Relaxed surfaces of BLa32Te23 (I-4)

Miller indices refer to the conventional cell with roughly a = 13.5 Å, c = 19.1 Å. A slab's termination, or an adsorbate's site, needn't be the most stable one. Unless it was free, the lattice is the bulk crystal's, which may come from another functional.

A (112) slab (2 B, 64 La and 46 Te atoms), relaxed in r2SCAN+rVV10 with the first 44 atoms held:
112
Lattice="13.5309 0 0 0 19.118 0 0 0 29.17" pbc="T T F"
Te 11.819 4.764 12.035
Te 5.054 9.565 12.05
Te 11.811 14.354 12.027
Te 5.031 19.112 12.027
La 1.568 0.616 12.537
La 8.564 15.058 12.846
La 11.941 17.438 12.824
La 5.157 3.078 12.887
La 8.558 5.469 12.858
La 11.929 7.844 12.881
La 1.804 10.213 12.901
La 5.165 12.653 12.913
Te 8.44 2.395 13.72
Te 1.644 7.154 13.725
Te 8.421 11.988 13.747
Te 1.652 16.757 13.732
La 0.846 4.075 13.846
La 0.826 13.657 13.843
La 7.575 18.436 13.84
La 7.566 8.91 13.899
Te 12.693 1.184 14.587
Te 5.914 5.976 14.585
Te 12.646 10.748 14.585
Te 5.884 15.546 14.554
La 10.995 4.06 15.281
La 10.982 13.649 15.287
La 4.174 18.464 15.275
Te 3.35 2.405 15.434
Te 10.093 7.13 15.423
Te 3.343 11.921 15.426
Te 10.12 16.723 15.404
La 4.538 8.943 15.512
La 3.228 5.484 16.232
La 9.999 0.682 16.268
La 6.629 3.102 16.284
La 13.323 7.839 16.262
La 9.939 10.209 16.277
La 3.231 15.02 16.252
La 13.353 17.402 16.275
La 6.592 12.237 16.375
Te 6.728 0 17.109
Te 13.494 4.78 17.109
B 6.728 9.559 17.109
Te 13.494 14.339 17.109
Te 5.658 1.087 7.946
Te 5.794 10.711 7.904
Te 10.329 2.275 8.597
La 4.303 3.901 8.631
Te 3.46 6.982 8.554
Te 10.35 11.956 8.568
La 4.329 13.499 8.635
Te 3.352 16.55 8.632
La 10.917 8.874 8.697
La 11.546 18.409 8.893
La 6.548 7.894 9.409
La 6.414 17.472 9.486
La 9.939 5.317 9.562
La 3.132 10.001 9.554
La 13.374 12.643 9.579
La 9.975 14.923 9.571
La 2.933 0.489 9.678
La 13.384 2.593 9.722
La 7.662 1.778 10.396
Te 6.705 4.812 10.364
La 0.832 6.425 10.392
Te 13.48 9.525 10.376
La 7.691 11.326 10.433
Te 6.728 14.375 10.356
La 0.701 16.487 10.511
B 13.362 19.105 10.571
Te 9.223 17.921 11.053
Te 2.501 3.547 11.165
Te 9.195 8.335 11.192
Te 2.532 13.042 11.171
La 11.031 1.687 11.903
La 4.137 6.483 11.894
La 10.979 11.274 11.9
La 4.127 16 11.914
La 7.472 6.862 17.238
La 7.54 16.025 17.218
La 0.859 1.729 17.303
La 0.819 11.282 17.277
Te 2.473 8.312 17.935
Te 9.299 13.157 17.922
Te 9.339 3.556 17.964
Te 2.479 17.869 17.96
La 10.851 6.511 18.735
Te 11.813 0.033 18.793
La 4.138 1.654 18.773
Te 5.089 4.787 18.789
Te 11.8 9.576 18.756
La 4.061 11.245 18.755
Te 5.087 14.28 18.784
La 10.83 16.09 18.751
La 5.358 8.068 19.242
La 8.43 10.164 19.174
La 5.18 17.413 19.513
La 8.592 0.603 19.58
La 1.897 5.244 19.561
La 1.887 14.802 19.581
La 11.969 3.148 19.733
La 11.955 12.691 19.685
La 7.682 4.206 20.464
Te 8.252 7.29 20.54
La 0.68 8.775 20.473
La 7.642 13.654 20.459
La 0.717 18.318 20.508
Te 1.529 2.269 20.615
Te 1.484 11.828 20.626
Te 8.191 16.733 20.581
Te 12.798 5.97 21.245
Te 12.774 15.511 21.233

A (112) slab (2 B, 64 La and 46 Te atoms), relaxed in r2SCAN+rVV10 with the first 44 atoms held:
112
Lattice="13.5309 0 0 0 19.118 0 0 0 28.4821" pbc="T T F"
La 8.321 10.175 11.847
La 5.163 7.879 12.134
La 8.557 0.654 12.211
La 11.918 3.094 12.223
La 1.786 5.499 12.156
La 11.91 12.637 12.198
La 1.78 15.028 12.168
La 5.151 17.403 12.191
Te 8.405 7.197 13.042
Te 1.662 11.954 13.03
Te 8.397 16.713 13.035
Te 1.643 2.429 13.057
La 7.579 4.098 13.153
La 0.797 8.877 13.15
La 7.599 13.634 13.156
La 0.788 18.469 13.21
Te 5.868 1.189 13.896
Te 12.637 5.987 13.864
Te 5.915 10.743 13.897
Te 12.668 15.536 13.895
La 4.204 4.09 14.597
La 10.927 8.905 14.585
La 4.217 13.619 14.591
Te 10.096 2.362 14.736
Te 3.343 7.164 14.714
Te 10.103 11.964 14.744
Te 3.316 16.689 14.733
La 11.291 18.502 14.822
La 9.981 15.044 15.542
La 3.161 0.649 15.587
La 9.984 5.461 15.562
La 6.576 7.843 15.585
La 3.221 10.241 15.578
La 13.382 12.661 15.594
La 6.545 17.398 15.572
La 13.345 2.678 15.685
B 13.481 0 16.419
Te 6.716 4.78 16.419
Te 13.481 9.559 16.419
Te 6.716 14.339 16.419
La 0.775 6.457 16.52
La 7.55 1.716 16.561
La 7.562 11.279 16.591
La 0.684 16.44 16.557
Te 3.556 2.421 7.85
Te 10.191 7.144 7.909
Te 3.549 11.853 7.881
Te 10.283 16.677 7.865
La 10.917 4.072 7.969
La 10.91 13.584 7.974
La 4.085 18.46 7.998
La 4.747 8.874 8.211
La 9.921 0.566 8.92
La 6.602 3.112 8.873
La 3.208 5.377 8.904
La 13.234 7.891 8.938
La 3.163 14.886 8.901
La 13.356 17.435 8.87
La 6.629 12.195 8.979
La 9.675 10.116 9.063
Te 13.473 4.765 9.629
Te 13.451 14.316 9.645
La 0.91 1.682 9.71
La 0.926 11.27 9.719
La 7.624 16.018 9.699
Te 6.691 19.11 9.664
La 7.501 6.934 9.79
B 6.585 9.565 9.865
Te 2.491 8.355 10.412
Te 9.267 3.539 10.516
Te 9.237 13.143 10.509
Te 2.468 17.885 10.546
La 4.169 1.741 11.202
La 10.921 6.478 11.214
La 4.234 11.268 11.21
La 10.928 16.079 11.204
Te 11.867 0.037 11.331
Te 5.07 4.808 11.339
Te 11.835 9.577 11.324
Te 5.097 14.338 11.314
Te 2.504 3.565 17.292
Te 9.277 8.333 17.322
Te 2.534 13.085 17.327
Te 9.26 17.893 17.284
La 10.92 1.783 18.007
La 4.092 6.507 18.033
La 10.88 11.331 18.028
La 4.079 16.058 18.021
Te 4.997 0.006 18.065
Te 11.82 4.823 18.059
Te 5.036 9.565 18.079
Te 11.81 14.399 18.051
La 1.606 0.513 18.518
La 8.632 5.244 18.904
La 1.858 10.012 18.926
La 8.623 14.812 18.894
La 12.022 17.543 18.872
La 5.225 3.107 18.979
La 11.983 7.905 19.018
La 5.205 12.664 19.024
La 0.642 3.903 19.798
La 7.41 8.72 19.831
La 0.671 13.556 19.801
Te 1.49 16.655 19.826
La 7.375 18.284 19.795
Te 8.27 2.219 19.851
Te 1.467 6.993 19.859
Te 8.26 11.801 19.884
Te 12.743 1.126 20.593
Te 5.975 5.903 20.56
Te 12.746 10.74 20.566
Te 5.963 15.478 20.562

A (100) slab (2 B, 64 La and 46 Te atoms), relaxed in r2SCAN+rVV10:
112
Lattice="13.5185 0 0 0 19.1531 0 0 0 29.1887" pbc="T T F"
Te 9.982 2.334 7.906
Te 3.278 16.71 7.955
Te 0.983 1.254 8.58
Te 7.665 6.085 8.599
Te 1.166 10.769 8.607
La 1.771 13.875 8.637
Te 7.876 15.479 8.649
La 1.589 4.304 8.672
La 8.595 18.618 8.664
La 8.041 9.198 9.064
La 10.731 5.233 9.407
La 4.044 0.446 9.483
La 7.356 3.052 9.539
La 0.645 17.435 9.608
La 0.679 7.826 9.656
La 10.895 14.787 9.669
La 7.449 12.44 9.795
La 4.387 9.916 9.915
Te 4.172 3.631 10.296
Te 10.901 8.381 10.3
La 11.889 1.83 10.433
La 5.019 6.833 10.381
La 11.985 11.452 10.419
Te 4.209 13.122 10.397
La 5.228 16.161 10.429
Te 10.985 17.908 10.475
Te 6.757 0 11.14
Te 13.38 4.814 11.159
Te 0.086 14.384 11.216
B 6.799 9.851 11.29
La 1.682 1.834 11.885
La 8.332 6.683 11.899
La 1.682 11.387 11.908
Te 9.277 3.567 11.993
La 8.509 16.181 11.97
Te 2.608 17.888 12.035
Te 9.457 13.122 12.136
Te 2.561 8.336 12.157
La 9.17 10.009 12.742
La 2.573 5.231 12.806
La 9.387 0.481 12.942
La 5.978 2.885 12.857
La 12.773 7.722 12.877
La 6.084 12.425 12.902
La 2.71 14.801 12.933
La 12.867 17.278 12.967
La 5.317 9.175 13.616
Te 12.621 1.208 13.73
Te 5.778 5.992 13.676
Te 12.662 10.792 13.727
Te 5.931 15.546 13.784
La 11.786 4.306 13.852
La 11.967 13.916 13.943
La 5.093 18.671 13.855
Te 10.09 7.169 14.535
Te 3.35 2.361 14.593
Te 3.41 11.938 14.596
Te 10.188 16.746 14.654
La 8.311 4.339 15.246
La 1.667 9.095 15.334
La 8.491 13.883 15.337
Te 0.828 5.969 15.405
Te 7.615 1.216 15.462
Te 7.657 10.785 15.459
Te 0.982 15.569 15.512
La 1.443 18.751 15.573
La 7.411 7.702 16.222
La 10.89 10.057 16.247
La 0.675 2.849 16.287
La 4.049 5.225 16.256
La 0.781 12.461 16.332
La 7.505 17.299 16.312
La 11.108 0.432 16.446
La 4.186 14.808 16.383
Te 4.198 17.912 17.032
Te 10.821 3.545 17.052
La 11.769 6.604 17.218
Te 4.152 8.311 17.153
Te 11.001 13.144 17.196
La 5.077 1.81 17.281
La 5.078 11.411 17.304
La 11.945 16.26 17.29
B 13.478 0.274 17.898
Te 6.673 4.808 17.973
Te 0.002 9.576 18.049
Te 6.898 14.39 18.03
Te 9.293 8.332 18.714
La 8.293 1.876 18.77
Te 2.551 3.545 18.791
La 1.531 6.585 18.759
La 8.389 11.406 18.755
La 1.74 16.41 18.807
Te 2.588 13.208 18.893
Te 9.377 17.958 18.889
La 2.373 0.34 19.273
La 12.829 2.863 19.394
La 9.382 5.21 19.519
La 6.08 17.403 19.533
La 6.114 7.859 19.581
La 12.922 12.628 19.649
La 2.715 10.022 19.705
La 9.547 14.81 19.782
La 12.237 18.775 20.125
Te 12.401 5.902 20.539
La 11.683 9.041 20.525
La 5.171 13.881 20.516
Te 5.593 1.192 20.582
La 4.988 4.299 20.552
Te 5.776 10.831 20.608
Te 12.612 15.662 20.589
Te 3.481 7.133 21.234
Te 10.296 11.91 21.283

A (001) slab (2 B, 64 La and 46 Te atoms), relaxed in r2SCAN+rVV10 with the first 56 atoms held:
112
Lattice="13.5185 0 0 0 13.5185 0 0 0 34.0982" pbc="T T F"
La 4.087 1.654 12.644
La 2.654 5.08 12.631
La 10.864 8.438 12.631
La 9.432 11.864 12.644
Te 6.759 0 13.121
Te 0 6.759 13.121
La 8.414 2.672 13.598
La 11.84 4.105 13.611
La 1.679 9.413 13.611
La 5.105 10.846 13.598
Te 10.964 0.88 14.336
Te 9.294 5.907 14.304
Te 4.225 7.611 14.304
Te 2.554 12.638 14.336
La 0.729 1.647 15.049
La 6.029 5.064 15
La 7.49 8.454 15
La 12.79 11.871 15.049
Te 3.373 3.365 15.52
Te 10.146 10.154 15.52
La 1.685 6.038 16.039
La 11.833 7.481 16.039
La 5.069 0.694 16.051
La 8.45 12.825 16.051
Te 7.585 2.533 16.701
Te 12.655 4.203 16.702
Te 0.863 9.315 16.702
Te 5.934 10.986 16.701
La 9.415 5.028 17.397
La 4.103 8.49 17.397
La 11.189 1.458 17.487
La 2.329 12.061 17.487
B 0 0 17.909
Te 6.759 6.759 17.909
La 1.458 2.329 18.331
La 12.061 11.189 18.331
La 5.028 4.103 18.421
La 8.49 9.415 18.421
Te 4.203 0.863 19.116
Te 2.533 5.934 19.117
Te 10.986 7.585 19.117
Te 9.315 12.655 19.116
La 7.481 1.685 19.779
La 12.825 5.069 19.767
La 0.694 8.45 19.767
La 6.038 11.833 19.779
Te 10.154 3.373 20.298
Te 3.365 10.146 20.298
La 11.871 0.729 20.769
La 8.454 6.029 20.818
La 5.064 7.49 20.818
La 1.647 12.79 20.769
Te 0.88 2.554 21.482
Te 5.907 4.225 21.515
Te 7.611 9.294 21.515
Te 12.638 10.964 21.482
La 10.848 1.88 8.067
La 8.84 5.301 8.131
La 4.678 8.217 8.131
La 2.67 11.639 8.067
Te 0 0 8.239
La 5.41 4.452 8.878
B 6.759 6.759 8.877
La 8.109 9.067 8.878
La 1.675 2.628 9.016
La 11.843 10.89 9.016
Te 4.279 0.805 9.319
Te 2.467 5.868 9.331
Te 11.052 7.651 9.331
Te 9.24 12.714 9.319
La 7.471 1.744 10.249
La 12.781 5.018 10.242
La 0.738 8.501 10.242
La 6.047 11.774 10.249
Te 10.112 3.407 10.776
Te 3.406 10.111 10.776
La 11.83 0.731 11.222
La 8.38 6.04 11.225
La 5.138 7.478 11.225
La 1.689 12.787 11.222
Te 5.868 4.188 11.946
Te 7.651 9.33 11.946
Te 0.851 2.533 11.983
Te 12.668 10.986 11.983
La 4.085 1.678 22.203
La 2.69 5.103 22.212
La 10.828 8.415 22.212
La 9.433 11.84 22.203
Te 6.759 0 22.76
Te 0 6.759 22.759
La 8.454 2.629 23.13
La 11.83 4.126 23.125
La 1.688 9.392 23.125
La 5.065 10.89 23.13
Te 11.074 0.843 23.967
Te 9.205 5.895 24.002
Te 4.314 7.623 24.002
Te 2.445 12.675 23.967
La 0.681 1.879 24.574
La 6.059 4.882 24.6
La 7.459 8.637 24.6
La 12.837 11.64 24.574
Te 3.374 3.375 25.116
Te 10.145 10.143 25.116
La 5.002 0.611 25.544
La 1.75 6.144 25.539
La 11.768 7.374 25.539
La 8.517 12.907 25.544
Te 7.525 2.404 26.231
Te 12.744 4.357 26.236
Te 0.774 9.162 26.236
Te 5.994 11.115 26.231

A (110) slab (2 B, 64 La and 46 Te atoms), relaxed in r2SCAN+rVV10 with the first 65 atoms held:
112
Lattice="13.5309 0 0 0.0248 13.5309 0 0 0 34.748" pbc="T T F"
La 9.332 4.932 12.047
La 12.718 10.321 12.042
La 5.931 3.496 12.075
Te 4.245 0.805 12.576
Te 11.021 7.618 12.582
La 1.565 2.48 13.072
La 0.153 5.931 13.108
La 8.355 9.303 13.108
La 6.961 12.684 13.113
Te 11.854 3.388 13.754
Te 3.386 5.06 13.787
Te 5.109 10.147 13.797
Te 10.19 11.845 13.821
La 12.797 0.138 14.07
La 9.337 1.571 14.486
La 5.953 6.866 14.495
La 2.559 8.345 14.47
Te 7.622 4.21 14.965
Te 0.839 11.007 14.975
La 4.942 2.502 15.452
La 10.276 5.908 15.491
La 11.726 9.28 15.482
La 3.525 12.654 15.467
Te 6.765 0 16.172
Te 1.695 1.684 16.156
Te 0.012 6.765 16.172
Te 8.465 8.457 16.188
La 12.68 3.499 16.853
La 2.524 4.943 16.862
La 5.907 10.268 16.877
La 9.289 11.703 16.892
Te 10.977 0.849 17.379
Te 4.255 7.584 17.369
La 0.124 12.706 17.849
La 8.341 2.569 17.858
La 1.596 9.309 17.874
La 6.914 6.031 18.274
Te 5.085 3.403 18.523
Te 3.403 11.856 18.547
Te 10.163 5.083 18.59
Te 11.844 10.142 18.557
La 5.919 0.172 19.231
La 2.54 1.572 19.236
La 12.709 6.907 19.236
La 9.261 8.326 19.272
Te 0.86 4.242 19.762
Te 7.591 11.009 19.768
La 11.702 2.558 20.297
La 3.567 5.934 20.302
La 5.185 8.959 20.335
La 10.285 12.69 20.27
Te 8.453 1.706 20.946
Te 0 0 20.952
B 6.778 6.765 20.952
Te 1.722 8.449 20.957
La 5.94 3.556 21.601
La 8.968 5.168 21.568
La 12.709 10.262 21.634
La 2.579 11.697 21.606
Te 4.244 0.852 22.141
Te 11.022 7.571 22.135
La 8.343 9.246 22.631
La 1.577 2.538 22.667
La 0.183 5.919 22.672
La 6.931 12.697 22.667
Te 4.173 7.603 7.968
La 6.766 5.814 8.537
La 1.601 9.426 8.486
La 8.379 2.617 8.568
Te 10.031 5.305 8.786
Te 11.879 10.01 8.834
Te 5.139 3.112 8.888
Te 3.339 12.032 8.883
La 0.102 12.706 9.056
La 5.97 0.078 9.863
La 2.404 1.538 9.906
La 12.676 6.9 9.856
La 9.319 8.342 9.869
Te 0.756 4.213 10.175
Te 7.608 10.946 10.201
La 3.432 5.795 10.627
La 4.937 9.397 10.643
La 10.226 12.564 10.659
La 11.932 2.231 10.781
B 0.224 0.202 11.444
Te 6.738 6.782 11.447
Te 1.714 8.435 11.4
Te 8.521 1.665 11.455
La 2.291 11.865 12.016
Te 5.082 10.123 23.239
Te 11.83 3.357 23.309
Te 3.409 5.113 23.337
Te 10.167 11.847 23.3
La 6.079 6.916 23.617
La 12.747 0.075 24.115
La 9.205 1.638 24.144
La 2.517 8.333 24.124
Te 7.563 4.286 24.54
Te 0.861 10.962 24.504
La 10.253 5.882 24.83
La 11.752 9.282 24.841
La 4.981 2.528 24.865
La 3.51 12.61 24.866
Te 1.877 1.71 25.846
Te 13.355 6.699 25.885
Te 8.699 8.512 25.878
Te 6.551 13.419 25.87
La 6.027 10.181 26.135
La 12.721 3.446 26.224
La 2.372 4.882 26.197
La 9.232 11.768 26.211
Te 10.988 0.811 26.813

A (121) slab (2 B, 64 La and 46 Te atoms), relaxed in r2SCAN+rVV10 with the first 41 atoms held:
112
Lattice="13.5309 0 0 6.7283 22.4347 0 0 0 27.0539" pbc="T T F"
La 4.892 15.802 11.423
Te 10.972 9.952 11.84
Te 16.867 12.779 11.839
Te 6.716 18.373 11.838
La 5.907 3.236 11.888
La 9.215 20.334 11.966
La 8.325 0.482 12.097
La 13.634 11.702 12.083
Te 7.588 5.871 12.548
Te 15.181 8.67 12.557
Te 11.805 14.277 12.582
La 19.364 21.626 12.591
La 9.288 16.233 12.694
La 4.899 7.623 12.781
La 16.982 18.866 12.849
La 13.643 3.619 13.132
Te 3.361 4.611 13.25
Te 10.983 1.828 13.289
Te 6.728 10.216 13.279
La 9.283 12.153 13.469
La 15.047 14.808 13.585
La 12.747 17.353 13.68
Te 1.662 0.535 13.985
Te 11.814 6.102 14.026
Te 14.295 20.147 13.996
La 5.881 13.464 14.055
La 9.269 8.063 14.161
La 3.458 10.686 14.254
La 11.651 21.925 14.273
Te 6.741 2.059 14.72
Te 17.726 16.112 14.748
Te 10.116 18.897 14.683
La 12.647 9.327 14.762
La 9.252 4.001 14.873
La 15.07 6.574 14.983
La 6.887 17.835 14.966
Te 14.294 11.993 15.425
Te 8.425 14.815 15.439
Te 18.565 20.422 15.428
La 5.878 5.304 15.496
La 16.016 22.34 15.587
La 1.381 2.584 8.19
Te 5.053 16.254 8.158
La 12.564 4.981 8.287
Te 14.28 7.713 8.283
Te 8.554 10.787 8.275
La 5.943 1.083 8.507
La 11.631 9.612 8.638
La 16.079 18.176 8.608
La 10.231 20.855 8.631
Te 13.337 12.352 8.832
Te 4.301 3.745 8.867
Te 9.992 6.738 8.903
La 5.842 19.342 9.086
La 15.996 14.162 9.151
La 8.235 16.612 9.235
La 6.898 5.566 9.358
Te 8.483 2.645 9.53
Te 5.083 8.267 9.585
Te 7.461 22.116 9.603
La 12.652 15.552 9.75
La 15.875 10.093 9.814
La 10.168 12.833 10.035
La 11.846 1.756 10.096
Te 16.757 20.924 10.237
B 13.808 3.825 10.291
La 5.991 11.452 10.343
Te 10.84 18.073 10.328
La 2.433 5.808 10.411
La 8.286 8.706 10.75
La 13.558 19.65 10.767
La 2.528 1.872 11.206
La 12.63 7.291 11.203
Te 7.53 14.057 11.22
Te 15.231 16.771 11.175
Te 11.802 22.315 11.164
La 10.258 4.52 11.398
La 3.478 2.589 15.696
La 11.908 14.124 15.761
Te 4.188 7.974 16.129
Te 10.125 10.752 16.08
B 13.727 16.217 16.094
La 12.699 1.262 16.212
La 15.737 18.097 16.225
La 6.889 9.645 16.387
La 8.343 20.962 16.557
La 12.567 19.621 16.844
Te 14.335 3.921 16.857
Te 8.426 6.582 17.003
La 15.833 14.306 16.976
La 11.622 5.573 17.113
La 10.093 16.875 17.148
Te 5.101 12.339 17.154
La 5.909 15.645 17.511
Te 10.066 2.536 17.635
La 15.969 10.268 17.57
Te 10.99 22.301 17.64
La 6.919 1.54 17.823
Te 13.513 8.196 17.805
La 8.478 12.71 17.87
La 2.636 6.08 18.221
La 12.564 11.513 18.23
Te 7.543 18.259 18.315
Te 15.184 20.842 18.342
La 10.299 8.765 18.351
Te 4.885 3.918 18.47
La 18.297 19.738 18.491
La 13.537 16.282 18.686
La 2.197 1.864 18.898
Te 11.016 14.301 19.004
Te 16.828 16.719 19.04
Te 20.083 22.308 19.061
